Relaxed structures from a DFT study of SiN(CH3)2 adsorbed on Si-terminated C49-TiSi2(021) (axes a < c < b)

They can include metastable forms and reference structures, such as a clean host or a free molecule. Learned potentials proposed many of the starting structures, and made any amorphous part.

A slab (C2H6NSi61Ti30), relaxed in rev-vdW-DF2 with the first 50 atoms held:
100
Lattice="11.7086 0 0 -1.6479 11.592 0 0 0 25" pbc="T T F"
Si 1.822 2.099 6
Si 10.859 4.418 6
Si 8.188 6.736 6
Si 5.517 9.055 6
Si 2.845 11.373 6
Si 8.806 2.053 6.371
Si 6.135 4.371 6.371
Si 3.464 6.689 6.371
Si 0.793 9.008 6.371
Si 9.83 11.326 6.371
Ti 7.108 0.096 7.026
Ti 4.437 2.414 7.026
Ti 1.766 4.732 7.026
Ti -0.906 7.051 7.026
Ti 8.132 9.369 7.026
Ti 11.299 2.226 7.299
Ti 8.627 4.544 7.299
Ti 5.956 6.863 7.299
Ti 3.285 9.181 7.299
Ti 0.614 11.499 7.299
Si 9.6 0.269 7.954
Si 6.929 2.587 7.954
Si 4.258 4.906 7.954
Si 1.586 7.224 7.954
Si -1.085 9.543 7.954
Si 4.876 0.222 8.325
Si 2.205 2.541 8.325
Si -0.466 4.859 8.325
Si 8.571 7.177 8.325
Si 5.9 9.496 8.325
Si 0.732 0.844 9.162
Si 9.77 3.162 9.162
Si 7.098 5.481 9.162
Si 4.427 7.799 9.162
Si 1.756 10.117 9.162
Si 7.717 0.797 9.533
Si 5.045 3.115 9.533
Si 2.374 5.434 9.533
Si -0.297 7.752 9.533
Si 8.74 10.07 9.533
Ti 3.347 1.158 10.188
Ti 0.676 3.477 10.188
Ti 9.713 5.795 10.188
Ti 7.042 8.114 10.188
Ti 4.371 10.432 10.188
Ti 10.209 0.97 10.46
Ti 7.538 3.289 10.46
Ti 4.866 5.607 10.46
Ti 2.195 7.926 10.46
Ti -0.476 10.244 10.46
Si 5.84 1.334 11.134
Si 3.168 3.65 11.133
Si 0.499 5.97 11.134
Si 9.561 8.284 11.102
Si 6.856 10.631 11.102
Si 1.145 1.319 11.523
Si 10.178 3.636 11.52
Si 7.494 5.925 11.499
Si 4.811 8.253 11.499
Si 2.167 10.588 11.52
Si 8.711 1.947 12.332
Si 6.033 4.249 12.331
Si 3.358 6.571 12.331
Si 0.701 8.899 12.332
Si 9.736 11.218 12.337
Si 7.624 8.784 12.628
Si 3.916 1.813 12.807
Si 1.244 4.132 12.807
Si 10.306 6.461 12.836
Si 4.946 11.113 12.836
Ti 5.915 6.815 13.336
Ti 11.238 2.161 13.358
Ti 8.58 4.486 13.38
Ti 3.234 9.126 13.38
Ti 0.557 11.43 13.358
Ti 10.137 9.001 13.548
Ti 7.484 11.302 13.548
Ti 6.454 2.038 13.611
Ti 3.783 4.359 13.606
Ti 1.109 6.676 13.611
Si 8.392 7.105 14.273
Si 5.853 9.309 14.272
Si 4.787 0.125 14.374
Si 2.122 2.445 14.366
Si -0.55 4.757 14.374
Si 8.866 2.13 14.653
Si 6.199 4.454 14.652
Si 3.537 6.764 14.652
Si 0.861 9.078 14.653
Si 9.924 11.434 14.693
Si 8.169 9.412 15.31
N 8.192 9.443 17.028
H 9.762 8.042 17.163
H 6.587 10.803 17.155
C 9.171 8.705 17.811
C 7.324 10.312 17.806
H 9.869 9.392 18.325
H 7.906 11.1 18.32
H 8.669 8.088 18.577
H 6.78 9.731 18.573

A slab (C2H6NSi61Ti30), relaxed in rev-vdW-DF2 with the first 50 atoms held:
100
Lattice="11.7086 0 0 -1.6479 11.592 0 0 0 25" pbc="T T F"
Si 1.822 2.099 6
Si 10.859 4.418 6
Si 8.188 6.736 6
Si 5.517 9.055 6
Si 2.845 11.373 6
Si 8.806 2.053 6.371
Si 6.135 4.371 6.371
Si 3.464 6.689 6.371
Si 0.793 9.008 6.371
Si 9.83 11.326 6.371
Ti 7.108 0.096 7.026
Ti 4.437 2.414 7.026
Ti 1.766 4.732 7.026
Ti -0.906 7.051 7.026
Ti 8.132 9.369 7.026
Ti 11.299 2.226 7.299
Ti 8.627 4.544 7.299
Ti 5.956 6.863 7.299
Ti 3.285 9.181 7.299
Ti 0.614 11.499 7.299
Si 9.6 0.269 7.954
Si 6.929 2.587 7.954
Si 4.258 4.906 7.954
Si 1.586 7.224 7.954
Si -1.085 9.543 7.954
Si 4.876 0.222 8.325
Si 2.205 2.541 8.325
Si -0.466 4.859 8.325
Si 8.571 7.177 8.325
Si 5.9 9.496 8.325
Si 0.732 0.844 9.162
Si 9.77 3.162 9.162
Si 7.098 5.481 9.162
Si 4.427 7.799 9.162
Si 1.756 10.117 9.162
Si 7.717 0.797 9.533
Si 5.045 3.115 9.533
Si 2.374 5.434 9.533
Si -0.297 7.752 9.533
Si 8.74 10.07 9.533
Ti 3.347 1.158 10.188
Ti 0.676 3.477 10.188
Ti 9.713 5.795 10.188
Ti 7.042 8.114 10.188
Ti 4.371 10.432 10.188
Ti 10.209 0.97 10.46
Ti 7.538 3.289 10.46
Ti 4.866 5.607 10.46
Ti 2.195 7.926 10.46
Ti -0.476 10.244 10.46
Si 5.842 1.333 11.134
Si 3.195 3.647 11.102
Si 0.49 5.995 11.102
Si 9.535 8.29 11.134
Si 6.863 10.605 11.133
Si 1.128 1.288 11.5
Si 10.154 3.617 11.5
Si 7.51 5.952 11.52
Si 4.84 8.275 11.523
Si 2.164 10.591 11.52
Si 8.7 1.934 12.331
Si 6.044 4.262 12.332
Si 3.37 6.581 12.337
Si 0.697 8.902 12.332
Si 9.727 11.204 12.331
Si 1.258 4.147 12.628
Si 3.94 1.823 12.836
Si 10.288 6.476 12.836
Si 7.611 8.768 12.807
Si 4.939 11.087 12.807
Ti 11.258 2.179 13.336
Ti 8.576 4.489 13.379
Ti 5.9 6.793 13.359
Ti 3.224 9.116 13.358
Ti 0.566 11.441 13.38
Ti 3.77 4.364 13.547
Ti 1.118 6.665 13.547
Ti 6.452 2.039 13.611
Ti 10.148 8.993 13.611
Ti 7.477 11.314 13.606
Si 2.026 2.468 14.272
Si -0.513 4.671 14.272
Si 4.793 0.12 14.374
Si 8.482 7.08 14.374
Si 5.817 9.4 14.366
Si 8.88 2.127 14.652
Si 6.203 4.44 14.653
Si 3.557 6.797 14.693
Si 0.852 9.085 14.653
Si 9.893 11.409 14.652
Si 1.803 4.776 15.308
N 1.824 4.801 17.027
H 3.394 3.401 17.157
H 0.222 6.165 17.155
C 2.8 4.058 17.808
C 0.953 5.666 17.807
H 3.495 4.741 18.331
H 1.534 6.448 18.331
H 2.295 3.434 18.567
H 0.403 5.08 18.565

A slab (C2H6NSi61Ti30), relaxed in rev-vdW-DF2 with the first 50 atoms held:
100
Lattice="11.7086 0 0 -1.6479 11.592 0 0 0 25" pbc="T T F"
Si 1.822 2.099 6
Si 10.859 4.418 6
Si 8.188 6.736 6
Si 5.517 9.055 6
Si 2.845 11.373 6
Si 8.806 2.053 6.371
Si 6.135 4.371 6.371
Si 3.464 6.689 6.371
Si 0.793 9.008 6.371
Si 9.83 11.326 6.371
Ti 7.108 0.096 7.026
Ti 4.437 2.414 7.026
Ti 1.766 4.732 7.026
Ti -0.906 7.051 7.026
Ti 8.132 9.369 7.026
Ti 11.299 2.226 7.299
Ti 8.627 4.544 7.299
Ti 5.956 6.863 7.299
Ti 3.285 9.181 7.299
Ti 0.614 11.499 7.299
Si 9.6 0.269 7.954
Si 6.929 2.587 7.954
Si 4.258 4.906 7.954
Si 1.586 7.224 7.954
Si -1.085 9.543 7.954
Si 4.876 0.222 8.325
Si 2.205 2.541 8.325
Si -0.466 4.859 8.325
Si 8.571 7.177 8.325
Si 5.9 9.496 8.325
Si 0.732 0.844 9.162
Si 9.77 3.162 9.162
Si 7.098 5.481 9.162
Si 4.427 7.799 9.162
Si 1.756 10.117 9.162
Si 7.717 0.797 9.533
Si 5.045 3.115 9.533
Si 2.374 5.434 9.533
Si -0.297 7.752 9.533
Si 8.74 10.07 9.533
Ti 3.347 1.158 10.188
Ti 0.676 3.477 10.188
Ti 9.713 5.795 10.188
Ti 7.042 8.114 10.188
Ti 4.371 10.432 10.188
Ti 10.209 0.97 10.46
Ti 7.538 3.289 10.46
Ti 4.866 5.607 10.46
Ti 2.195 7.926 10.46
Ti -0.476 10.244 10.46
Si 5.842 1.333 11.134
Si 3.195 3.647 11.102
Si 0.49 5.995 11.102
Si 9.535 8.29 11.134
Si 6.863 10.605 11.133
Si 1.128 1.288 11.5
Si 10.154 3.617 11.5
Si 7.51 5.952 11.52
Si 4.84 8.275 11.523
Si 2.164 10.591 11.52
Si 8.7 1.934 12.331
Si 6.044 4.262 12.332
Si 3.37 6.581 12.337
Si 0.697 8.902 12.332
Si 9.727 11.204 12.331
Si 1.258 4.148 12.628
Si 3.94 1.823 12.836
Si 10.289 6.476 12.837
Si 7.611 8.768 12.807
Si 4.939 11.088 12.807
Ti 11.258 2.179 13.336
Ti 8.577 4.489 13.38
Ti 5.9 6.793 13.358
Ti 3.224 9.116 13.359
Ti 0.566 11.441 13.38
Ti 3.771 4.364 13.547
Ti 1.118 6.666 13.547
Ti 6.452 2.039 13.611
Ti 10.148 8.993 13.611
Ti 7.478 11.314 13.606
Si 2.026 2.468 14.272
Si -0.512 4.671 14.273
Si 4.793 0.12 14.374
Si 8.482 7.08 14.374
Si 5.817 9.4 14.366
Si 8.88 2.127 14.652
Si 6.203 4.441 14.653
Si 3.558 6.797 14.693
Si 0.852 9.085 14.653
Si 9.893 11.409 14.652
Si 1.804 4.776 15.308
N 1.831 4.805 17.027
H 3.431 3.437 17.15
H 0.202 6.135 17.162
C 2.832 4.089 17.802
C 0.952 5.658 17.81
H 3.52 4.791 18.31
H 1.522 6.456 18.32
H 2.349 3.462 18.574
H 0.423 5.067 18.58

A slab (C2H6NSi61Ti30), relaxed in rev-vdW-DF2 with the first 50 atoms held:
100
Lattice="11.7086 0 0 -1.6479 11.592 0 0 0 25" pbc="T T F"
Si 1.822 2.099 6
Si 10.859 4.418 6
Si 8.188 6.736 6
Si 5.517 9.055 6
Si 2.845 11.373 6
Si 8.806 2.053 6.371
Si 6.135 4.371 6.371
Si 3.464 6.689 6.371
Si 0.793 9.008 6.371
Si 9.83 11.326 6.371
Ti 7.108 0.096 7.026
Ti 4.437 2.414 7.026
Ti 1.766 4.732 7.026
Ti -0.906 7.051 7.026
Ti 8.132 9.369 7.026
Ti 11.299 2.226 7.299
Ti 8.627 4.544 7.299
Ti 5.956 6.863 7.299
Ti 3.285 9.181 7.299
Ti 0.614 11.499 7.299
Si 9.6 0.269 7.954
Si 6.929 2.587 7.954
Si 4.258 4.906 7.954
Si 1.586 7.224 7.954
Si -1.085 9.543 7.954
Si 4.876 0.222 8.325
Si 2.205 2.541 8.325
Si -0.466 4.859 8.325
Si 8.571 7.177 8.325
Si 5.9 9.496 8.325
Si 0.732 0.844 9.162
Si 9.77 3.162 9.162
Si 7.098 5.481 9.162
Si 4.427 7.799 9.162
Si 1.756 10.117 9.162
Si 7.717 0.797 9.533
Si 5.045 3.115 9.533
Si 2.374 5.434 9.533
Si -0.297 7.752 9.533
Si 8.74 10.07 9.533
Ti 3.347 1.158 10.188
Ti 0.676 3.477 10.188
Ti 9.713 5.795 10.188
Ti 7.042 8.114 10.188
Ti 4.371 10.432 10.188
Ti 10.209 0.97 10.46
Ti 7.538 3.289 10.46
Ti 4.866 5.607 10.46
Ti 2.195 7.926 10.46
Ti -0.476 10.244 10.46
Si 5.842 1.334 11.127
Si 3.169 3.651 11.128
Si 0.518 5.969 11.119
Si 9.535 8.293 11.141
Si 6.868 10.613 11.13
Si 1.152 1.329 11.516
Si 10.183 3.644 11.516
Si 7.501 5.949 11.514
Si 4.837 8.281 11.505
Si 2.181 10.602 11.517
Si 8.715 1.954 12.326
Si 3.374 6.583 12.32
Si 0.718 8.906 12.322
Si 9.739 11.232 12.318
Si 6.054 4.29 12.397
Si 3.929 1.821 12.789
Si 1.248 4.138 12.804
Si 10.357 6.438 12.754
Si 7.614 8.802 12.798
Si 4.952 11.097 12.792
Ti 11.248 2.175 13.341
Ti 5.89 6.848 13.346
Ti 3.25 9.123 13.343
Ti 0.573 11.452 13.335
Ti 8.604 4.508 13.362
Ti 6.457 2.023 13.577
Ti 3.769 4.351 13.57
Ti 1.136 6.681 13.608
Ti 10.192 9.04 13.586
Ti 7.482 11.33 13.618
Si 4.8 0.119 14.345
Si 2.124 2.44 14.344
Si 8.639 7.136 14.292
Si -0.529 4.758 14.363
Si 5.798 9.423 14.355
Si 8.865 2.155 14.645
Si 3.563 6.75 14.641
Si 0.891 9.102 14.638
Si 9.915 11.432 14.63
Si 6.153 4.331 14.767
Si 7.023 6.267 15.645
H 8.007 8.394 17.133
N 7.058 6.521 17.336
H 6.099 4.7 17.798
C 7.681 7.701 17.921
C 6.569 5.553 18.307
H 8.564 7.422 18.524
H 6.966 8.23 18.575
H 7.393 5.171 18.937
H 5.817 6.018 18.969

A slab (C2H6NSi61Ti30), relaxed in rev-vdW-DF2 with the first 50 atoms held:
100
Lattice="11.7086 0 0 -1.6479 11.592 0 0 0 25" pbc="T T F"
Si 1.822 2.099 6
Si 10.859 4.418 6
Si 8.188 6.736 6
Si 5.517 9.055 6
Si 2.845 11.373 6
Si 8.806 2.053 6.371
Si 6.135 4.371 6.371
Si 3.464 6.689 6.371
Si 0.793 9.008 6.371
Si 9.83 11.326 6.371
Ti 7.108 0.096 7.026
Ti 4.437 2.414 7.026
Ti 1.766 4.732 7.026
Ti -0.906 7.051 7.026
Ti 8.132 9.369 7.026
Ti 11.299 2.226 7.299
Ti 8.627 4.544 7.299
Ti 5.956 6.863 7.299
Ti 3.285 9.181 7.299
Ti 0.614 11.499 7.299
Si 9.6 0.269 7.954
Si 6.929 2.587 7.954
Si 4.258 4.906 7.954
Si 1.586 7.224 7.954
Si -1.085 9.543 7.954
Si 4.876 0.222 8.325
Si 2.205 2.541 8.325
Si -0.466 4.859 8.325
Si 8.571 7.177 8.325
Si 5.9 9.496 8.325
Si 0.732 0.844 9.162
Si 9.77 3.162 9.162
Si 7.098 5.481 9.162
Si 4.427 7.799 9.162
Si 1.756 10.117 9.162
Si 7.717 0.797 9.533
Si 5.045 3.115 9.533
Si 2.374 5.434 9.533
Si -0.297 7.752 9.533
Si 8.74 10.07 9.533
Ti 3.347 1.158 10.188
Ti 0.676 3.477 10.188
Ti 9.713 5.795 10.188
Ti 7.042 8.114 10.188
Ti 4.371 10.432 10.188
Ti 10.209 0.97 10.46
Ti 7.538 3.289 10.46
Ti 4.866 5.607 10.46
Ti 2.195 7.926 10.46
Ti -0.476 10.244 10.46
Si 5.84 1.333 11.127
Si 3.189 3.65 11.119
Si 0.498 5.974 11.141
Si 9.539 8.294 11.13
Si 6.865 10.608 11.127
Si 1.146 1.325 11.516
Si 10.173 3.63 11.514
Si 7.507 5.963 11.505
Si 4.852 8.284 11.517
Si 2.175 10.603 11.516
Si 6.045 4.265 12.32
Si 3.389 6.588 12.322
Si 0.702 8.913 12.318
Si 9.739 11.228 12.326
Si 8.725 1.972 12.397
Si 3.919 1.82 12.804
Si 1.32 4.119 12.755
Si 10.285 6.484 12.797
Si 7.624 8.778 12.793
Si 4.952 11.095 12.789
Ti 8.561 4.53 13.344
Ti 5.921 6.804 13.343
Ti 3.244 9.133 13.334
Ti 0.563 11.449 13.341
Ti 11.275 2.19 13.362
Ti 6.441 2.033 13.57
Ti 3.807 4.362 13.608
Ti 1.155 6.722 13.586
Ti 10.154 9.012 13.618
Ti 7.48 11.297 13.577
Si 4.796 0.122 14.344
Si -0.399 4.817 14.293
Si 5.823 9.393 14.345
Si 2.143 2.44 14.363
Si 8.47 7.104 14.356
Si 6.235 4.431 14.64
Si 3.562 6.784 14.638
Si 0.878 9.114 14.63
Si 9.888 11.428 14.645
Si 8.825 2.014 14.768
Si 9.687 3.955 15.643
H 10.643 6.098 17.121
N 9.714 4.216 17.334
H 8.772 2.389 17.801
C 10.319 5.408 17.913
C 9.231 3.249 18.308
H -0.509 5.146 18.527
H 9.591 5.935 18.554
H 10.059 2.878 18.94
H 8.474 3.708 18.967
